Relaxed structures from a DFT study of the MnP-type NiSi(010) / CsCl-type RhAl(110) junction

They can include metastable forms and reference structures, such as a clean host or a free molecule. Learned potentials proposed many of the starting structures, and made any amorphous part.

The stack (Al45Ni56Rh45Si56), relaxed in r2SCAN under constraints:
202
Lattice="10.0503 0 0 -5.2496 11.2853 0 0 0 34" pbc="T T F"
Si 0.909 1.287 6.5
Si 5.934 1.287 6.5
Ni 2.536 2.835 6.5
Ni 7.561 2.835 6.5
Ni 0.007 3.505 6.5
Ni 5.032 3.505 6.5
Si -1.67 5.048 6.5
Si 3.355 5.048 6.5
Si 0.797 6.93 6.5
Si 5.822 6.93 6.5
Ni -2.601 8.477 6.5
Ni 2.424 8.477 6.5
Ni -0.105 9.148 6.5
Ni 4.92 9.148 6.5
Si -1.782 10.691 6.5
Si 3.243 10.691 6.5
Ni 0 0.006 8.18
Ni 5.025 0.006 8.18
Ni 2.496 0.676 8.18
Ni 7.521 0.676 8.18
Si -0.902 2.224 8.18
Si 4.123 2.224 8.18
Si 1.565 4.106 8.18
Si 6.59 4.106 8.18
Ni -0.112 5.649 8.18
Ni 4.913 5.649 8.18
Ni -2.641 6.319 8.18
Ni 2.384 6.319 8.18
Si -1.014 7.866 8.18
Si 4.011 7.866 8.18
Si -3.572 9.748 8.18
Si 1.453 9.748 8.18
Si 0.909 1.287 9.859
Si 5.934 1.287 9.859
Ni 2.536 2.835 9.859
Ni 7.561 2.835 9.859
Ni 0.007 3.505 9.859
Ni 5.032 3.505 9.859
Si -1.67 5.048 9.859
Si 3.355 5.048 9.859
Si 0.797 6.93 9.859
Si 5.822 6.93 9.859
Ni -2.601 8.477 9.859
Ni 2.424 8.477 9.859
Ni -0.105 9.148 9.859
Ni 4.92 9.148 9.859
Si -1.782 10.691 9.859
Si 3.243 10.691 9.859
Ni 5.023 -0.001 11.543
Ni 10.043 -0.001 11.536
Ni 2.488 0.668 11.546
Ni 7.513 0.665 11.549
Si -0.904 2.201 11.53
Si 4.127 2.204 11.532
Si 1.565 4.106 11.531
Si 6.584 4.11 11.528
Ni -0.11 5.656 11.532
Ni 4.909 5.651 11.534
Ni -2.642 6.328 11.527
Ni 2.383 6.327 11.522
Si -1.003 7.873 11.537
Si 4.007 7.884 11.543
Si 1.467 9.747 11.545
Si -3.573 9.753 11.54
Si 0.898 1.251 13.24
Si 5.938 1.251 13.247
Ni 2.53 2.811 13.191
Ni 7.553 2.828 13.185
Ni -0.001 3.497 13.182
Ni 5.029 3.472 13.206
Si -1.674 5.039 13.182
Si 3.337 5.029 13.184
Si 0.807 6.966 13.198
Si 5.813 6.966 13.18
Ni -2.586 8.488 13.201
Ni 2.444 8.491 13.235
Ni -0.09 9.165 13.213
Ni 4.924 9.157 13.229
Si -1.787 10.691 13.237
Si 3.244 10.706 13.256
Si 1.555 4.139 14.829
Ni 4.908 5.629 14.796
Ni -0.115 5.698 14.836
Ni -2.631 6.351 14.813
Ni 2.476 0.616 14.935
Si -0.942 2.216 14.863
Si 4.128 2.158 14.895
Si 6.615 4.141 14.858
Ni 2.403 6.325 14.886
Si 4.055 7.841 14.926
Si -1.028 7.946 14.936
Ni -0.238 11.26 14.943
Ni 10.037 0 14.957
Ni 7.493 0.649 14.953
Si -3.561 9.689 14.95
Si 1.469 9.747 14.953
Ni 2.524 2.795 16.353
Ni 7.551 2.897 16.438
Ni 5.065 3.507 16.425
Ni -0.013 3.623 16.362
Si 0.8 6.993 16.435
Si 0.773 1.438 16.536
Si 3.35 4.935 16.47
Si -1.658 5.156 16.523
Si 5.884 6.688 16.533
Ni 2.488 8.471 16.512
Ni 5.064 8.977 16.536
Si 5.914 1.281 16.636
Ni -2.555 8.371 16.648
Ni -0.064 9.195 16.627
Si 3.33 10.604 16.664
Si -1.894 10.652 16.673
Rh 4.716 0.081 18.528
Rh 7.495 1.173 18.547
Al 0.54 5.079 18.542
Rh 5.58 5.282 18.529
Al 2.503 1.438 18.571
Al 7.903 3.795 18.645
Rh 2.921 4.006 18.642
Rh -1.791 6.377 18.601
Al 3.331 6.561 18.625
Al 1.566 10.008 18.602
Rh 0.187 2.555 18.679
Al 5.175 2.669 18.662
Rh 0.96 7.556 18.669
Al 6.074 7.801 18.741
Al -1.186 8.835 18.737
Rh -3.26 10.212 18.664
Al 9.809 0.13 18.756
Rh 3.861 9.035 18.787
Al 6.051 0.74 20.693
Rh 3.794 2.009 20.722
Al 8.791 1.983 20.716
Al 1.517 3.276 20.708
Rh 6.523 3.254 20.71
Rh -0.784 4.496 20.724
Al 4.267 4.548 20.705
Rh 1.976 5.777 20.75
Al 6.983 5.76 20.686
Al -0.313 6.985 20.747
Al -1.972 10.792 20.741
Rh 1.053 0.766 20.794
Rh 4.744 7.041 20.788
Rh -2.536 8.268 20.814
Al 2.477 8.282 20.757
Rh 0.241 9.522 20.784
Al 5.286 9.56 20.792
Rh 3.013 10.798 20.821
Rh 4.637 0.138 22.842
Rh 7.393 1.401 22.848
Rh 0.118 2.644 22.841
Al 5.141 2.638 22.848
Rh 2.883 3.888 22.833
Al 7.904 3.889 22.846
Al 0.614 5.141 22.845
Rh 5.641 5.136 22.837
Rh -1.651 6.381 22.849
Al 9.657 0.138 22.863
Al 2.389 1.391 22.866
Al 3.37 6.394 22.854
Rh 1.115 7.646 22.857
Al 6.139 7.646 22.876
Al -1.133 8.904 22.875
Rh 3.886 8.906 22.874
Rh -3.382 10.167 22.868
Al 1.634 10.165 22.871
Rh 0.985 0.758 24.948
Al 6.01 0.758 24.948
Rh 3.752 2.011 24.948
Al 8.777 2.011 24.948
Al 1.493 3.265 24.948
Rh 6.518 3.265 24.948
Rh -0.765 4.519 24.948
Al 4.26 4.519 24.948
Rh 2.002 5.773 24.948
Al 7.027 5.773 24.948
Al -0.257 7.027 24.948
Rh 4.769 7.027 24.948
Rh -2.515 8.281 24.948
Al 2.51 8.281 24.948
Rh 0.252 9.535 24.948
Al 5.277 9.535 24.948
Al -2.006 10.789 24.948
Rh 3.019 10.789 24.948
Rh 4.627 0.131 27.048
Al 9.652 0.131 27.048
Al 2.368 1.384 27.048
Rh 7.393 1.384 27.048
Rh 0.11 2.638 27.048
Al 5.135 2.638 27.048
Rh 2.877 3.892 27.048
Al 7.902 3.892 27.048
Al 0.618 5.146 27.048
Rh 5.644 5.146 27.048
Rh -1.64 6.4 27.048
Al 3.385 6.4 27.048
Rh 1.127 7.654 27.048
Al 6.152 7.654 27.048
Al -1.131 8.908 27.048
Rh 3.894 8.908 27.048
Rh -3.39 10.162 27.048
Al 1.635 10.162 27.048

The stack (Al45Ni56Rh45Si56), relaxed in r2SCAN under constraints:
202
Lattice="10.0503 0 0 -5.2496 11.2853 0 0 0 34" pbc="T T F"
Si 0.909 1.287 6.5
Si 5.934 1.287 6.5
Ni 2.536 2.835 6.5
Ni 7.561 2.835 6.5
Ni 0.007 3.505 6.5
Ni 5.032 3.505 6.5
Si -1.67 5.048 6.5
Si 3.355 5.048 6.5
Si 0.797 6.93 6.5
Si 5.822 6.93 6.5
Ni -2.601 8.477 6.5
Ni 2.424 8.477 6.5
Ni -0.105 9.148 6.5
Ni 4.92 9.148 6.5
Si -1.782 10.691 6.5
Si 3.243 10.691 6.5
Ni 0 0.006 8.18
Ni 5.025 0.006 8.18
Ni 2.496 0.676 8.18
Ni 7.521 0.676 8.18
Si -0.902 2.224 8.18
Si 4.123 2.224 8.18
Si 1.565 4.106 8.18
Si 6.59 4.106 8.18
Ni -0.112 5.649 8.18
Ni 4.913 5.649 8.18
Ni -2.641 6.319 8.18
Ni 2.384 6.319 8.18
Si -1.014 7.866 8.18
Si 4.011 7.866 8.18
Si -3.572 9.748 8.18
Si 1.453 9.748 8.18
Si 0.909 1.287 9.859
Si 5.934 1.287 9.859
Ni 2.536 2.835 9.859
Ni 7.561 2.835 9.859
Ni 0.007 3.505 9.859
Ni 5.032 3.505 9.859
Si -1.67 5.048 9.859
Si 3.355 5.048 9.859
Si 0.797 6.93 9.859
Si 5.822 6.93 9.859
Ni -2.601 8.477 9.859
Ni 2.424 8.477 9.859
Ni -0.105 9.148 9.859
Ni 4.92 9.148 9.859
Si -1.782 10.691 9.859
Si 3.243 10.691 9.859
Ni 0.007 0.007 11.538
Ni 5.02 0.005 11.533
Ni 2.492 0.668 11.529
Ni 7.521 0.679 11.545
Si -0.887 2.223 11.537
Si 4.121 2.215 11.524
Si 1.565 4.118 11.532
Si 6.596 4.115 11.528
Ni -0.121 5.649 11.535
Ni 4.903 5.642 11.533
Ni -2.648 6.313 11.539
Ni 2.376 6.318 11.545
Si -1.006 7.858 11.535
Si 4.019 7.853 11.54
Si -3.57 9.742 11.547
Si 1.448 9.754 11.529
Si 0.918 1.311 13.214
Si 5.916 1.303 13.218
Ni 2.529 2.844 13.184
Ni 7.573 2.833 13.184
Ni 0.016 3.513 13.229
Ni 5.025 3.522 13.183
Si -1.661 5.052 13.225
Si 0.788 6.897 13.236
Si 5.815 6.878 13.245
Ni -2.591 8.448 13.192
Ni 2.421 8.476 13.177
Ni -0.101 9.121 13.224
Ni 4.934 9.115 13.229
Si -1.759 10.695 13.222
Si 3.265 10.662 13.191
Si 3.335 5.067 13.26
Ni 7.562 0.695 14.79
Si 4.088 2.271 14.817
Si -3.499 9.775 14.845
Ni 0.033 0.049 14.863
Ni 5.047 0.012 14.903
Ni 2.518 0.67 14.937
Si 1.582 4.134 14.938
Si 6.588 4.082 14.852
Ni -0.149 5.615 14.95
Ni -2.658 6.272 14.914
Ni 2.287 6.307 14.867
Si -0.989 7.803 14.911
Si 3.975 7.765 14.853
Si 1.5 9.749 14.875
Si -0.957 2.332 14.972
Ni 4.885 5.57 14.95
Ni 4.99 9.188 16.315
Si 0.884 1.414 16.442
Ni -2.577 8.395 16.411
Ni 2.474 8.446 16.438
Ni -0.026 9.134 16.445
Ni 2.525 2.913 16.522
Si 5.666 7.013 16.535
Si 3.374 10.651 16.512
Ni 7.34 2.777 16.605
Si -1.77 10.556 16.622
Si 6.471 0.526 16.742
Ni -0.003 3.602 16.656
Si 4.98 3.819 16.723
Si -1.876 5.008 16.668
Si 0.79 6.882 16.655
Ni 4.456 1.448 16.888
Al 1.595 4.421 18.5
Rh 8.124 0.667 18.582
Rh 6.621 4.525 18.625
Rh -0.65 5.662 18.579
Al 4.243 5.725 18.636
Al -2.893 7.014 18.647
Rh 4.818 8.12 18.641
Al -4.827 10.703 18.571
Rh 0.107 10.807 18.622
Al 3.086 0.806 18.746
Rh 0.851 1.934 18.694
Al -1.31 3.166 18.705
Rh 2.003 6.91 18.72
Al -0.294 8.234 18.666
Al 2.424 9.418 18.658
Rh -2.54 9.562 18.723
Al 5.995 2.051 18.762
Rh 3.84 3.278 18.769
Al 6.84 0.071 20.737
Al 3.396 7.601 20.747
Al -3.93 8.85 20.736
Rh 3.858 10.106 20.728
Rh 1.805 0.09 20.803
Al -0.445 1.315 20.768
Rh 4.599 1.342 20.824
Al 2.334 2.602 20.783
Rh 7.385 2.577 20.808
Rh 0.11 3.835 20.792
Al 5.155 3.867 20.809
Al -2.115 5.096 20.756
Rh 2.88 5.086 20.808
Al 0.636 6.337 20.764
Rh 5.672 6.338 20.773
Rh -1.627 7.591 20.77
Rh 1.09 8.876 20.766
Al -1.17 10.124 20.783
Al 3.217 0.702 22.891
Rh 8.249 0.695 22.87
Rh 0.966 1.953 22.886
Al 5.995 1.956 22.9
Al -1.27 3.216 22.888
Rh 3.741 3.213 22.894
Al 1.486 4.468 22.884
Rh 6.523 4.468 22.88
Rh -0.766 5.727 22.873
Al 4.257 5.722 22.875
Al -3.031 6.972 22.878
Rh 1.997 6.985 22.867
Al -0.266 8.23 22.884
Rh 4.756 8.23 22.86
Rh -2.538 9.474 22.867
Al 2.496 9.485 22.867
Al -4.803 10.73 22.879
Rh 0.233 10.734 22.878
Rh 1.85 0.076 24.973
Al 6.875 0.076 24.973
Al -0.409 1.33 24.973
Rh 4.617 1.33 24.973
Al 2.358 2.584 24.973
Rh 7.383 2.584 24.973
Rh 0.1 3.838 24.973
Al 5.125 3.838 24.973
Al -2.158 5.092 24.973
Rh 2.867 5.092 24.973
Al 0.608 6.345 24.973
Rh 5.633 6.345 24.973
Rh -1.65 7.599 24.973
Al 3.375 7.599 24.973
Al -3.908 8.853 24.973
Rh 1.117 8.853 24.973
Al -1.142 10.107 24.973
Rh 3.884 10.107 24.973
Al 3.233 0.703 27.073
Rh 8.258 0.703 27.073
Rh 0.975 1.957 27.073
Al 6 1.957 27.073
Al -1.284 3.211 27.073
Rh 3.742 3.211 27.073
Al 1.483 4.465 27.073
Rh 6.508 4.465 27.073
Rh -0.775 5.718 27.073
Al 4.25 5.718 27.073
Al -3.033 6.972 27.073
Rh 1.992 6.972 27.073
Al -0.267 8.226 27.073
Rh 4.759 8.226 27.073
Rh -2.525 9.48 27.073
Al 2.5 9.48 27.073
Al -4.783 10.734 27.073
Rh 0.242 10.734 27.073

The stack (Al45Ni57Rh45Si57), relaxed in r2SCAN under constraints:
204
Lattice="10.0503 0 0 -5.2496 11.2853 0 0 0 34" pbc="T T F"
Si 0.909 1.287 6.5
Si 5.934 1.287 6.5
Ni 2.536 2.835 6.5
Ni 7.561 2.835 6.5
Ni 0.007 3.505 6.5
Ni 5.032 3.505 6.5
Si -1.67 5.048 6.5
Si 3.355 5.048 6.5
Si 0.797 6.93 6.5
Si 5.822 6.93 6.5
Ni -2.601 8.477 6.5
Ni 2.424 8.477 6.5
Ni -0.105 9.148 6.5
Ni 4.92 9.148 6.5
Si -1.782 10.691 6.5
Si 3.243 10.691 6.5
Ni 0 0.006 8.18
Ni 5.025 0.006 8.18
Ni 2.496 0.676 8.18
Ni 7.521 0.676 8.18
Si -0.902 2.224 8.18
Si 4.123 2.224 8.18
Si 1.565 4.106 8.18
Si 6.59 4.106 8.18
Ni -0.112 5.649 8.18
Ni 4.913 5.649 8.18
Ni -2.641 6.319 8.18
Ni 2.384 6.319 8.18
Si -1.014 7.866 8.18
Si 4.011 7.866 8.18
Si -3.572 9.748 8.18
Si 1.453 9.748 8.18
Si 0.909 1.287 9.859
Si 5.934 1.287 9.859
Ni 2.536 2.835 9.859
Ni 7.561 2.835 9.859
Ni 0.007 3.505 9.859
Ni 5.032 3.505 9.859
Si -1.67 5.048 9.859
Si 3.355 5.048 9.859
Si 0.797 6.93 9.859
Si 5.822 6.93 9.859
Ni -2.601 8.477 9.859
Ni 2.424 8.477 9.859
Ni -0.105 9.148 9.859
Ni 4.92 9.148 9.859
Si -1.782 10.691 9.859
Si 3.243 10.691 9.859
Ni 10.036 0.003 11.549
Ni 2.471 0.656 11.541
Ni 7.517 0.665 11.537
Si -0.885 2.207 11.523
Si 4.123 2.17 11.496
Si 1.557 4.132 11.509
Si 6.614 4.129 11.519
Ni -0.124 5.656 11.546
Ni 4.916 5.669 11.525
Ni -2.645 6.32 11.545
Ni 2.384 6.334 11.544
Si -1.017 7.865 11.54
Si -3.588 9.74 11.546
Si 1.462 9.744 11.546
Ni -0.232 11.272 11.532
Si 4.026 7.886 11.555
Ni 2.522 2.821 13.123
Ni 5.018 3.508 13.104
Si 5.938 1.232 13.249
Ni 7.575 2.808 13.165
Ni 0.026 3.504 13.198
Si 3.369 5.043 13.191
Si 0.795 6.936 13.235
Si 5.831 6.965 13.223
Ni -2.606 8.491 13.229
Ni 2.438 8.478 13.215
Ni -0.115 9.141 13.218
Si -1.813 10.696 13.236
Si 0.87 1.259 13.261
Si -1.656 5.044 13.258
Ni 4.932 9.164 13.27
Si 3.259 10.694 13.259
Si 4.124 2.264 14.746
Si 6.466 3.997 14.748
Si -0.925 2.243 14.839
Ni 2.427 6.313 14.82
Ni 7.496 0.625 14.878
Ni 2.439 0.692 14.876
Si 1.681 4.094 14.858
Ni -0.051 5.641 14.932
Ni 4.919 5.717 14.855
Si -1.014 7.889 14.877
Si 1.412 9.752 14.891
Ni -0.336 11.245 14.888
Ni -2.587 6.267 14.962
Si 3.953 7.962 15.013
Si -3.536 9.786 15.007
Ni 4.781 11.277 15.023
Ni 2.666 2.78 16.447
Si 5.84 7.128 16.442
Ni 0.198 3.494 16.453
Si 3.818 4.784 16.65
Ni 2.136 8.348 16.629
Ni -2.487 8.54 16.561
Si 0.922 1.234 16.71
Si 6.581 2.593 16.715
Si -1.433 4.962 16.702
Ni 4.934 9.226 16.718
Si 3.845 0.915 16.77
Ni 6.307 4.924 16.775
Si 1.524 5.979 16.836
Si 2.995 10.547 16.759
Ni 8.627 1.55 16.925
Si -0.101 9.44 16.86
Ni 6.043 0.418 17.027
Ni -0.459 7.088 16.96
Al -3.457 9.944 18.626
Rh 2.341 1.156 18.689
Rh 5.018 2.443 18.684
Al 2.59 3.7 18.737
Rh 7.685 3.701 18.706
Rh 0.294 5.064 18.703
Rh 3.098 6.172 18.716
Rh 4.367 11.176 18.719
Al -0.055 2.491 18.788
Al -1.95 6.324 18.828
Rh 5.877 7.489 18.77
Al 3.697 8.675 18.781
Rh 1.564 9.973 18.829
Al 7.29 1.175 18.924
Al 5.384 4.994 18.91
Al 0.966 7.541 18.888
Rh -1.238 8.745 18.893
Al -0.692 11.183 18.959
Al 0.857 0.568 20.851
Al 3.598 1.829 20.878
Rh 8.641 1.841 20.893
Rh 1.308 3.082 20.852
Al 6.338 3.082 20.864
Al -0.959 4.348 20.878
Rh 4.052 4.303 20.876
Al 1.801 5.584 20.858
Rh 6.84 5.593 20.911
Rh -0.445 6.837 20.944
Al 4.576 6.844 20.885
Al -2.708 8.113 20.899
Rh 2.355 8.088 20.923
Rh 5.128 9.361 20.9
Rh -2.165 10.616 20.919
Al 2.912 10.6 20.903
Rh 5.886 0.575 20.962
Al 0.107 9.346 20.954
Rh 2.199 1.21 22.986
Al 7.242 1.208 23.029
Al -0.051 2.462 23.01
Rh 4.967 2.457 22.996
Al 2.701 3.706 23.006
Rh 7.728 3.71 22.988
Rh 0.45 4.953 22.991
Al 5.461 4.957 23.003
Al -1.814 6.216 23.022
Rh 3.213 6.207 22.985
Al 0.958 7.465 23.021
Rh 5.977 7.468 22.999
Rh -1.304 8.726 23.011
Al 3.742 8.729 23.011
Al -3.561 9.981 23.009
Rh 1.486 9.974 23.015
Al -0.794 11.233 23.022
Rh 4.244 11.247 22.992
Al 0.817 0.575 25.098
Rh 5.842 0.575 25.098
Al 3.584 1.829 25.098
Rh 8.609 1.829 25.098
Rh 1.325 3.083 25.098
Al 6.351 3.083 25.098
Al -0.933 4.337 25.098
Rh 4.092 4.337 25.098
Al 1.834 5.591 25.098
Rh 6.859 5.591 25.098
Rh -0.424 6.845 25.098
Al 4.601 6.845 25.098
Al -2.683 8.099 25.098
Rh 2.342 8.099 25.098
Al 0.084 9.353 25.098
Rh 5.109 9.353 25.098
Rh -2.174 10.606 25.098
Al 2.851 10.606 25.098
Rh 2.2 1.202 27.198
Al 7.226 1.202 27.198
Al -0.058 2.456 27.198
Rh 4.967 2.456 27.198
Al 2.709 3.71 27.198
Rh 7.734 3.71 27.198
Rh 0.451 4.964 27.198
Al 5.476 4.964 27.198
Al -1.808 6.218 27.198
Rh 3.217 6.218 27.198
Al 0.959 7.472 27.198
Rh 5.984 7.472 27.198
Rh -1.299 8.726 27.198
Al 3.726 8.726 27.198
Al -3.558 9.979 27.198
Rh 1.467 9.979 27.198
Al -0.791 11.233 27.198
Rh 4.234 11.233 27.198

The stack (Al45Ni57Rh45Si57), relaxed in r2SCAN under constraints:
204
Lattice="10.0503 0 0 -5.2496 11.2853 0 0 0 34" pbc="T T F"
Si 0.909 1.287 6.5
Si 5.934 1.287 6.5
Ni 2.536 2.835 6.5
Ni 7.561 2.835 6.5
Ni 0.007 3.505 6.5
Ni 5.032 3.505 6.5
Si -1.67 5.048 6.5
Si 3.355 5.048 6.5
Si 0.797 6.93 6.5
Si 5.822 6.93 6.5
Ni -2.601 8.477 6.5
Ni 2.424 8.477 6.5
Ni -0.105 9.148 6.5
Ni 4.92 9.148 6.5
Si -1.782 10.691 6.5
Si 3.243 10.691 6.5
Ni 0 0.006 8.18
Ni 5.025 0.006 8.18
Ni 2.496 0.676 8.18
Ni 7.521 0.676 8.18
Si -0.902 2.224 8.18
Si 4.123 2.224 8.18
Si 1.565 4.106 8.18
Si 6.59 4.106 8.18
Ni -0.112 5.649 8.18
Ni 4.913 5.649 8.18
Ni -2.641 6.319 8.18
Ni 2.384 6.319 8.18
Si -1.014 7.866 8.18
Si 4.011 7.866 8.18
Si -3.572 9.748 8.18
Si 1.453 9.748 8.18
Si 0.909 1.287 9.859
Si 5.934 1.287 9.859
Ni 2.536 2.835 9.859
Ni 7.561 2.835 9.859
Ni 0.007 3.505 9.859
Ni 5.032 3.505 9.859
Si -1.67 5.048 9.859
Si 3.355 5.048 9.859
Si 0.797 6.93 9.859
Si 5.822 6.93 9.859
Ni -2.601 8.477 9.859
Ni 2.424 8.477 9.859
Ni -0.105 9.148 9.859
Ni 4.92 9.148 9.859
Si -1.782 10.691 9.859
Si 3.243 10.691 9.859
Ni 5.026 0.012 11.526
Ni 10.037 0.012 11.534
Ni 2.494 0.689 11.522
Ni 7.513 0.685 11.522
Si -0.915 2.242 11.544
Si 4.145 2.223 11.533
Si 1.566 4.106 11.544
Ni 4.922 5.64 11.547
Si -1.005 7.837 11.525
Si 4.016 7.838 11.525
Si -3.576 9.769 11.512
Si 1.453 9.755 11.524
Si 6.609 4.096 11.552
Ni -0.12 5.643 11.555
Ni -2.649 6.299 11.555
Ni 2.376 6.307 11.554
Ni -2.608 8.464 13.147
Si 0.89 1.319 13.178
Si 5.948 1.287 13.222
Ni 2.564 2.819 13.187
Ni 0.004 3.499 13.236
Ni 5.07 3.495 13.22
Si 3.399 5.013 13.218
Ni 2.406 8.477 13.201
Ni -0.111 9.149 13.184
Ni 4.915 9.143 13.163
Si -1.788 10.682 13.175
Si 3.205 10.688 13.196
Ni 7.576 2.833 13.252
Si -1.692 5.048 13.273
Si 0.798 6.907 13.27
Si 5.834 6.886 13.281
Ni 2.484 0.694 14.793
Si -1.087 7.899 14.814
Si 3.975 7.892 14.807
Si -3.549 9.763 14.831
Ni 4.796 11.257 14.789
Ni 4.982 0.055 14.874
Ni 7.528 0.648 14.94
Si -0.856 2.173 14.949
Si 4.128 2.268 14.936
Si 1.614 3.971 14.942
Ni -0.091 5.577 14.905
Ni 2.412 6.199 14.859
Si 1.398 9.773 14.873
Si 6.61 4.08 14.995
Ni 4.92 5.647 15.014
Ni -2.668 6.27 15.013
Ni 4.954 9.21 16.423
Ni -0.343 9.346 16.412
Si 5.92 1.292 16.519
Ni -2.683 8.619 16.514
Si 0.969 1.021 16.565
Ni 7.632 2.746 16.556
Ni 0.209 3.283 16.586
Si 3.305 10.668 16.552
Si -1.89 10.941 16.601
Ni 2.631 2.675 16.659
Ni 5.114 3.481 16.656
Si -1.504 4.795 16.691
Si 3.363 4.887 16.705
Si 5.817 6.966 16.733
Si 1.103 6.042 16.798
Ni -0.954 6.94 16.845
Ni 3.42 7.223 16.896
Si 1.633 8.595 16.929
Rh -4.668 10.978 18.593
Rh 3.284 0.805 18.716
Al 8.399 0.985 18.72
Al 6.649 4.479 18.733
Rh 1.75 4.664 18.669
Rh 4.496 5.75 18.737
Al -2.327 9.535 18.743
Rh 2.768 9.659 18.696
Al 0.347 10.823 18.68
Rh 6.042 1.982 18.759
Al 1.085 2.207 18.794
Al 3.887 3.261 18.806
Rh -2.853 7.018 18.756
Rh 0.04 8.366 18.841
Al 4.997 8.368 18.767
Rh -1.132 3.467 18.851
Al -0.553 5.871 18.941
Al 2.265 7.113 19.004
Al 1.989 0.207 20.799
Al 4.093 10.284 20.845
Rh 7.051 0.206 20.852
Al 4.756 1.437 20.856
Rh -0.245 1.479 20.88
Rh 2.512 2.725 20.886
Al 7.54 2.718 20.86
Al 0.281 3.987 20.888
Rh 5.299 3.952 20.896
Rh -1.996 5.238 20.941
Al 3.075 5.214 20.88
Rh 0.822 6.483 20.95
Al 5.835 6.469 20.86
Al -1.465 7.737 20.88
Rh 3.622 7.77 20.922
Rh -3.722 9.004 20.853
Al 1.324 9.017 20.894
Rh -0.978 10.243 20.867
Rh 3.404 0.84 22.966
Al 8.431 0.843 22.976
Al 1.147 2.095 22.989
Rh 6.172 2.089 22.974
Rh -1.11 3.344 22.991
Al 3.919 3.346 22.993
Rh 1.669 4.604 22.988
Al 6.683 4.599 23
Al -0.6 5.857 23.008
Rh 4.441 5.86 22.979
Rh -2.852 7.126 22.984
Al 2.192 7.121 23.012
Rh -0.081 8.376 22.987
Al 4.961 8.38 23.006
Al -2.343 9.628 22.979
Rh 2.688 9.633 22.98
Rh -4.599 10.879 22.966
Al 0.421 10.878 22.976
Al 2.033 0.218 25.079
Rh 7.059 0.218 25.079
Rh -0.225 1.472 25.079
Al 4.8 1.472 25.079
Rh 2.542 2.726 25.079
Al 7.567 2.726 25.079
Al 0.284 3.98 25.079
Rh 5.309 3.98 25.079
Rh -1.975 5.234 25.079
Al 3.05 5.234 25.079
Rh 0.792 6.488 25.079
Al 5.817 6.488 25.079
Al -1.466 7.742 25.079
Rh 3.559 7.742 25.079
Rh -3.725 8.995 25.079
Al 1.301 8.995 25.079
Rh -0.958 10.249 25.079
Al 4.067 10.249 25.079
Rh 3.417 0.845 27.179
Al 8.442 0.845 27.179
Al 1.159 2.099 27.179
Rh 6.184 2.099 27.179
Rh -1.1 3.353 27.179
Al 3.925 3.353 27.179
Rh 1.667 4.607 27.179
Al 6.692 4.607 27.179
Al -0.591 5.861 27.179
Rh 4.434 5.861 27.179
Rh -2.85 7.115 27.179
Al 2.175 7.115 27.179
Rh -0.083 8.368 27.179
Al 4.942 8.368 27.179
Al -2.341 9.622 27.179
Rh 2.684 9.622 27.179
Rh -4.6 10.876 27.179
Al 0.426 10.876 27.179
